Relaxed surfaces of TeSn3Ti16O40 (P1)

Miller indices refer to the conventional cell with roughly a = 7.2 Å, b = 7.2 Å, c = 12.9 Å, alpha = 99.2°, beta = 80.9°, gamma = 100.0°. A slab's termination, or an adsorbate's site, needn't be the most stable one. Unless it was free, the lattice is the bulk crystal's, which may come from another functional.

A (011) slab (80 O, 6 Sn, 2 Te and 32 Ti atoms), relaxed in r2SCAN with the first 48 atoms held:
120
Lattice="7.2151 0 0 3.3421 15.444 0 0 0 27.7349" pbc="T T F"
O 5.542 3.751 11.596
O 3.188 9.836 11.635
Sn 5.045 10.707 11.788
Ti 8.66 10.766 11.788
O 6.897 11.576 11.972
O 1.318 2.231 12.072
O 6.744 6.432 12.147
O 4.536 12.651 12.235
Ti 6.309 13.44 12.22
Ti 9.888 13.302 12.507
O 2.578 4.905 12.589
O 8.124 14.134 12.569
O 7.943 9.112 12.704
O 5.754 15.206 12.784
Ti 0.629 0.613 12.992
Sn 4.27 0.629 12.98
O 6.113 1.505 13.162
O 3.735 7.613 13.215
O 3.734 2.56 13.41
Ti 5.554 3.372 13.436
O 9.319 11.761 13.378
Ti 1.937 3.196 13.625
O 7.296 4.087 13.743
O 5.151 10.247 13.797
O 3.33 14.492 13.93
O 4.964 5.135 13.951
Ti 3.202 5.971 14.091
Ti 6.796 5.876 14.233
O 8.534 6.554 14.227
O 6.326 12.967 14.39
O 1.326 1.685 14.52
O 6.216 7.78 14.527
Te 8.014 8.656 14.608
Ti 4.401 8.664 14.666
O 4.292 0.186 14.99
O 2.813 9.664 14.955
O 2.532 4.357 15.115
O 7.55 10.58 15.146
Ti 5.673 11.43 15.284
O 5.511 2.855 15.533
Ti 9.297 11.313 15.471
O 3.919 12.125 15.492
O 3.753 7.069 15.64
O 8.755 13.197 15.74
Ti 6.988 14.008 15.833
Sn 3.384 14.053 15.937
O 6.748 5.546 16.105
O 5.237 14.906 16.096
O 4.821 11.903 7.466
O 6.265 9.614 7.818
O 6.406 14.426 7.96
O 2.401 10.557 8.101
Ti 4.591 10.254 8.321
O 4.221 1.657 8.544
Ti 7.854 10.193 8.538
O 7.483 12.014 8.7
Ti 5.66 12.993 8.695
Te 9.363 12.822 8.768
O 5.54 4.278 9.114
O 3.955 13.865 9.088
O 3.883 8.659 9.176
O 8.813 14.698 9.213
Ti 3.577 0.186 9.337
O 1.734 0.87 9.491
O 6.696 1.904 9.713
O 6.72 6.967 9.692
Ti 7.141 0.046 9.751
O 5.022 11.213 9.812
Ti 4.843 2.783 9.894
Sn 1.282 2.738 10.146
O 3.074 3.662 10.054
O 8.003 4.674 10.297
O 7.989 9.709 10.259
Ti 6.12 5.387 10.433
O 6.328 13.861 10.45
O 4.249 6.186 10.656
O 9.373 12.338 10.682
Ti 3.753 8.092 10.822
Ti 2.547 5.431 10.873
O 1.98 7.218 10.894
O 4.226 1.098 10.969
Ti 7.235 7.869 11.174
O 5.539 8.786 11.334
O 3.277 15.035 11.471
O 5.169 9.683 16.282
O 6.761 0.511 16.423
Ti 5.039 1.413 16.5
O 7.997 8.173 16.831
O 6.294 12.394 16.844
O 3.089 2.068 16.856
Ti 2.518 3.851 16.859
Ti 1.343 1.167 16.985
O 0.826 3.087 17.086
Ti 6.155 3.909 17.273
O 9.303 10.907 17.283
O 4.269 4.634 17.407
O 7.624 15.005 17.491
O 1.987 5.625 17.648
Sn 3.769 6.574 17.579
Ti 7.435 6.515 17.847
O 3.387 13.477 17.91
O 5.548 2.327 17.987
O 5.575 7.385 18.048
Ti 5.139 9.24 18.011
O 3.319 8.447 18.221
Ti 8.63 9.078 18.43
O 1.27 0.568 18.622
O 6.719 4.992 18.599
O 6.793 9.994 18.637
O 4.511 10.926 18.798
Sn 6.246 11.958 18.795
Ti 2.704 11.688 19.043
O 8.123 12.683 19.137
O 8.085 7.57 19.234
Ti 7.742 14.497 19.185
Ti 3.79 14.379 19.408
O 5.858 13.8 19.574
O 9.232 10.258 19.797
O 9.269 15.114 19.842
O 3.423 12.857 20.323

A (010) slab (80 O, 6 Sn, 2 Te and 32 Ti atoms), relaxed in r2SCAN with the first 60 atoms held:
120
Lattice="7.2151 0 0 2.0992 12.7672 0 0 0 29.9793" pbc="T T F"
O 1.319 8.013 11.585
O 1.318 3.183 11.657
Ti 3.202 7.433 11.733
Ti 6.796 7.414 11.902
O 4.964 6.626 11.992
O 5.144 11.759 11.954
O 7.2 0.575 12.317
Ti 5.554 4.823 12.345
O 7.296 5.6 12.289
Ti 1.937 4.754 12.594
O 3.753 9.12 12.604
O 3.734 4.091 12.694
O 6.113 3.04 12.959
O 8.079 10.658 13.149
Ti 0.629 2.169 13.218
Sn 4.27 2.178 13.2
O 2.412 1.318 13.424
O 2.532 6.469 13.383
O 4.782 0.267 13.725
O 6.748 7.981 13.717
Ti 5.067 12.257 13.734
O 1.326 3.823 14.082
O 3.293 11.563 14.11
Ti 8.645 12.267 14.052
O 5.511 5.327 14.445
O 5.654 10.487 14.37
Sn 3.802 9.632 14.606
Ti 7.417 9.683 14.579
O 7.203 1.21 14.769
O 1.945 8.787 14.87
O 4.308 7.714 15.103
O 4.292 2.707 15.189
Ti 2.432 6.935 15.221
Ti 6.019 6.915 15.288
O 7.966 6.176 15.538
O 8.076 11.298 15.534
O 3.069 5.191 15.827
O 2.984 0.066 15.879
Ti 4.988 4.36 16.044
Ti 1.395 4.416 16.147
O 6.727 3.645 16.246
O 6.7 8.635 16.153
O 1.894 2.573 16.504
O 3.908 10.146 16.601
Ti 3.645 1.655 16.682
Sn 7.257 1.742 16.755
O 5.501 5.999 16.889
O 5.413 0.891 16.972
O 2.676 12.592 17.245
O 2.492 7.539 17.295
Ti 4.43 11.879 17.379
O 4.299 3.364 17.631
O 6.307 11.061 17.647
Ti 8.054 11.861 17.599
O 8.785 10.16 17.898
O 1.335 4.845 17.983
Ti 3.158 9.138 18.102
Te 6.771 9.105 18.053
O 2.99 0.704 18.298
O 4.973 8.289 18.383
O 6.79 6.164 7.402
O 5.368 8.389 7.767
O 5.539 3.568 8.062
O 2.086 7.003 8.219
Ti 7.081 7.717 8.315
Ti 3.886 7.721 8.48
O 4.235 1.028 8.738
O 4.295 5.962 8.715
Ti 6.165 5.081 8.753
O 7.961 9.343 8.915
O 0.798 4.423 8.982
Ti 2.465 5.366 9.106
O 3.101 3.486 9.211
Ti 4.904 2.569 9.493
O 5.25 11.075 9.552
O 6.742 1.739 9.693
Sn 1.345 2.629 9.741
O 6.697 6.884 9.827
O 1.812 0.701 9.973
Ti 3.681 0.031 10.118
O 3.722 8.447 10.142
O 7.639 12.027 10.333
O 5.571 4.254 10.54
Ti 0.017 0.04 10.59
O 2.824 11.098 10.606
Te 8.026 9.961 10.707
O 2.513 5.774 10.851
Ti 4.53 10.262 10.973
O 4.24 1.645 11.176
O 6.22 9.19 11.207
O 7.289 2.269 18.75
O 7.247 7.11 18.772
Ti 1.832 6.404 18.954
O 3.943 10.836 19.103
Ti 4.31 3.932 19.346
O 3.738 5.713 19.254
Ti 5.506 6.612 19.377
O 8.022 12.431 19.397
O 5.996 4.706 19.602
O 2.536 8.205 19.732
Ti 0.64 3.877 19.81
O 2.539 3.22 19.967
Sn 3 1.291 20.202
O 4.806 2.205 20.218
O 6.887 9.798 20.302
Ti 6.591 1.331 20.437
O 1.302 5.526 20.42
O 1.211 0.423 20.664
Ti 3.886 11.354 20.81
O 5.535 7.334 20.985
O 5.584 12.264 21.004
O 7.307 2.867 21.183
O 2.099 10.834 21.326
Ti 7.431 11.573 21.305
Sn 2.457 8.878 21.57
Ti 6.409 8.93 21.755
O 4.304 9.638 21.818
O 5.947 0.387 21.887
O 8.06 8.124 22.301
O 6.794 10.519 22.653

A (110) slab (120 O, 9 Sn, 3 Te and 48 Ti atoms), relaxed in r2SCAN with the first 60 atoms held:
180
Lattice="11.0805 0 0 2.6977 12.6543 0 0 0 28.267" pbc="T T F"
O 9.864 0.837 12.031
O 7.62 5.83 12.044
O 3.681 8.4 12.013
O 9.258 8.364 12.011
O 4.322 0.806 12.055
O 5.989 3.332 12.097
O 11.528 3.335 12.117
O 2.126 5.822 12.072
O 5.429 10.893 12.127
O 10.867 10.942 12.157
Ti 7.604 7.52 12.841
Ti 2.78 0.063 12.867
Ti 4.448 2.491 12.92
Ti 2.202 7.562 12.939
Ti 3.81 10.097 12.883
Ti 9.363 10.17 12.914
Ti 8.161 0.006 13.035
Ti 9.916 2.541 12.959
Ti 6.115 5.088 13.018
Ti 11.536 5.021 13.058
O 2.832 1.767 13.819
O 8.351 1.801 13.82
O 6.106 6.829 13.814
O 7.718 9.343 13.752
O 2.209 9.353 13.775
O 4.486 4.317 13.878
O 10.036 4.3 13.887
O 11.631 6.83 13.857
O 3.913 11.883 13.902
O 9.393 11.901 13.891
O 11.072 1.732 14.357
O 5.546 1.78 14.362
O 1.706 4.383 14.365
O 7.251 4.413 14.37
O 3.312 6.803 14.36
O 8.867 6.827 14.367
O 4.942 9.3 14.359
O 10.43 9.327 14.355
O 6.669 11.95 14.369
O 12.184 11.977 14.357
Ti 10.418 7.541 15.132
Ti 2.758 12.619 15.145
Ti 3.381 5.067 15.199
Te 6.596 10.069 15.184
Sn 1.627 2.559 15.297
Sn 7.166 2.599 15.299
Sn 12.089 10.133 15.266
Ti 5.405 0.087 15.378
Ti 8.818 5.169 15.43
Ti 4.835 7.577 15.391
O 1.517 0.739 16.227
O 7.096 0.768 16.218
O 3.261 3.386 16.213
O 8.812 3.394 16.218
O 4.814 5.834 16.2
O 10.367 5.899 16.186
O 6.416 8.132 16.211
O 11.993 8.303 16.172
O 2.647 10.954 16.193
O 8.322 11.099 16.256
O 4.084 0.95 7.389
O 9.686 0.909 7.362
O 5.703 3.491 7.403
O 11.254 3.514 7.396
O 1.859 6.001 7.363
O 7.308 6.041 7.377
O 3.525 8.52 7.397
O 9.098 8.479 7.385
O 5.161 11.077 7.396
O 10.643 11.08 7.383
Ti 10.051 2.477 8.315
Ti 6.087 5.004 8.348
Ti 2.273 7.512 8.304
Ti 7.803 7.522 8.333
Ti 9.429 10.029 8.291
Ti 3.92 10.113 8.299
Ti 11.126 12.638 8.301
Ti 4.456 2.479 8.353
Ti 11.689 5.062 8.352
Ti 5.522 12.647 8.361
O 8.229 1.839 9.045
O 7.641 9.44 9.044
O 13.088 9.45 8.961
O 2.676 1.885 9.078
O 11.473 6.913 9.119
O 5.947 6.961 9.145
O 3.718 12.011 9.143
O 4.329 4.421 9.195
O 9.858 4.382 9.157
O 9.275 11.975 9.156
O 5.472 1.786 9.715
O 11.035 1.838 9.704
O 1.64 4.439 9.716
O 7.168 4.399 9.697
O 8.785 6.827 9.714
O 3.26 6.887 9.727
O 4.846 9.41 9.713
O 10.444 9.364 9.712
O 6.569 12.003 9.721
O 12.143 11.975 9.699
Ti 4.94 7.514 10.537
Te 12.152 10.027 10.549
Ti 8.332 12.598 10.549
Sn 1.635 2.593 10.633
Sn 7.179 2.55 10.613
Ti 8.914 5.03 10.567
Ti 10.452 7.487 10.649
Sn 6.567 10.126 10.6
Ti 11.075 0.019 10.652
Ti 3.348 5.084 10.699
O 7.068 0.724 11.527
O 1.578 0.75 11.528
O 3.292 3.375 11.538
O 8.805 3.379 11.524
O 10.37 5.81 11.5
O 4.858 5.885 11.493
O 11.994 8.143 11.489
O 6.451 8.294 11.495
O 8.201 10.957 11.506
O 2.832 11.072 11.548
O 9.845 0.833 16.698
O 4.269 0.85 16.715
O 11.498 3.364 16.735
O 7.606 5.815 16.736
O 2.06 5.872 16.718
O 3.647 8.424 16.715
O 9.183 8.408 16.651
O 5.951 3.375 16.784
O 10.952 10.909 16.805
O 5.267 10.959 16.851
Ti 2.719 0.023 17.647
Ti 8.353 0.037 17.59
Ti 9.943 2.476 17.609
Ti 11.631 5.042 17.606
Ti 2.119 7.545 17.562
Ti 9.383 10.09 17.597
Ti 3.746 10.192 17.645
Ti 4.374 2.553 17.673
Ti 6.076 5.073 17.676
Ti 7.768 7.62 17.658
O 8.297 1.849 18.407
O 11.579 6.853 18.442
O 7.645 9.398 18.367
O 2.758 1.85 18.469
O 4.407 4.346 18.54
O 9.968 4.359 18.497
O 6.04 6.875 18.506
O 13.084 9.513 18.555
O 9.46 11.869 18.602
O 3.824 11.981 18.563
O 8.723 6.867 19.039
O 3.178 6.951 19.042
O 10.224 9.228 19.029
O 5.417 1.843 19.075
O 10.968 1.914 19.069
O 1.544 4.483 19.057
O 7.068 4.458 19.102
O 4.732 9.449 19.064
O 6.508 12.056 19.075
O 12.17 12.224 19.065
Ti 10.588 7.489 19.832
Sn 1.607 2.606 19.944
Sn 7.175 2.551 19.913
Ti 8.98 5.035 19.883
Ti 3.389 5.104 19.892
Ti 4.977 7.522 19.858
Sn 6.519 10.146 19.862
Ti 8.388 12.545 19.937
Ti 2.786 12.6 19.944
Te 12.036 10.178 20.057
O 10.18 5.994 20.844
O 11.903 8.347 20.797
O 8.546 3.584 20.909
O 2.942 3.684 20.948
O 4.618 6.026 20.854
O 6.126 8.491 20.889
O 2.549 11.016 20.865
O 7.922 11.101 20.918
O 6.805 0.896 20.955
O 1.2 0.965 20.982

A (100) slab (80 O, 6 Sn, 2 Te and 32 Ti atoms), relaxed in r2SCAN with the first 56 atoms held:
120
Lattice="7.2654 0 0 2.0298 12.7784 0 0 0 29.82" pbc="T T F"
Ti 0.59 2.204 11.694
Sn 4.267 2.175 11.72
O 6.165 6.431 11.9
O 6.13 1.348 12.039
O 1.169 0.322 12.292
O 3.137 7.902 12.258
Ti 8.603 12.239 12.387
Ti 4.885 12.347 12.403
O 4.917 3.905 12.597
O 6.902 11.448 12.647
O 1.909 5.362 12.946
O 1.914 10.449 12.912
Sn 3.789 9.621 13.163
Ti 7.365 9.679 13.158
O 3.608 1.121 13.355
O 5.658 8.792 13.397
O 0.666 2.742 13.643
O 7.957 7.769 13.663
Ti 6.158 6.947 13.939
Ti 2.389 6.99 13.863
O 4.465 11.34 14.047
O 4.381 6.177 14.054
O 6.681 5.142 14.303
Ti 4.909 4.423 14.421
O 8.651 12.74 14.39
Ti 1.405 4.354 14.593
O 3.111 3.524 14.727
O 3.126 8.563 14.786
O 5.412 2.513 14.939
O 7.446 10.139 15.048
Ti 3.616 1.633 15.235
Te 7.194 1.749 15.217
O 1.934 6 15.431
O 1.978 0.811 15.511
O 6.151 7.377 15.78
O 6.254 12.594 15.762
Ti 4.583 11.798 15.94
Ti 8.201 11.725 15.959
O 0.72 3.579 16.146
O 2.635 10.925 16.147
O 4.947 9.923 16.415
O 4.917 4.841 16.477
Ti 3.196 9.138 16.654
Sn 6.807 9.087 16.678
O 1.422 8.293 16.93
O 6.56 0.465 16.989
O 3.719 2.226 17.123
O 3.705 7.29 17.198
Ti 2.025 6.526 17.423
Ti 5.632 6.38 17.479
O 7.379 5.683 17.626
O 7.445 10.813 17.581
O 2.47 4.644 17.846
Ti 4.221 3.917 17.948
O 4.413 12.222 17.879
Ti 0.617 3.865 18.098
O 0.561 0.794 7.302
O 6.425 3.101 7.644
Te 1.033 2.617 7.989
O 8.731 11.037 7.983
O 3.311 1.53 8.13
Ti 5.035 2.262 8.46
O 7.408 8.336 8.732
Ti 2.109 12.512 8.674
O 5.46 0.553 8.799
O 3.937 11.782 8.99
Ti 5.584 12.666 9.038
O 1.676 4.198 9.187
O 6.161 10.827 9.219
O 6.228 5.764 9.481
Sn 8.083 10.023 9.602
O 0.641 1.703 9.681
O 2.744 9.184 9.719
Ti 4.487 9.99 9.779
O 4.898 3.106 10.041
O 4.952 8.209 10.005
Ti 6.872 7.376 10.109
O 1.46 6.661 10.445
Ti 3.173 7.4 10.524
O 8.758 11.764 10.563
O 3.715 5.6 10.663
O 3.568 0.423 10.793
Ti 1.886 4.754 10.848
Ti 5.629 4.987 10.998
O 7.336 3.931 11.273
O 7.39 9.064 11.273
O 2.389 2.934 11.492
O 4.455 10.629 11.491
O 6.131 3.094 18.266
O 6.113 8.104 18.332
O 1.144 2.058 18.501
O 3.191 9.655 18.528
Sn 2.985 1.144 18.753
Ti 6.633 1.294 19.047
O 4.95 5.489 19.004
O 4.865 0.385 19.183
O 1.877 6.968 19.278
Ti 7.458 11.327 19.314
O 9.119 12.149 19.457
O 3.694 2.94 19.643
Ti 3.739 11.42 19.734
O 5.66 10.528 19.826
O 0.76 4.395 19.983
Ti 6.09 8.755 20.052
O 7.862 9.549 20.096
Sn 2.538 8.71 20.229
O 2.313 0.194 20.388
O 4.462 7.875 20.615
O 6.732 1.977 20.707
Ti 5.066 6.006 20.792
O 6.679 6.921 20.799
O 3.162 5.386 21.127
Ti 1.242 6.198 21.134
O 3.204 10.391 21.083
Ti 3.567 3.64 21.31
Ti 7.652 3.469 21.482
O 5.354 4.327 21.607
O 1.861 7.677 21.839
O 2.082 2.882 22.004
O 7.851 5.051 22.406
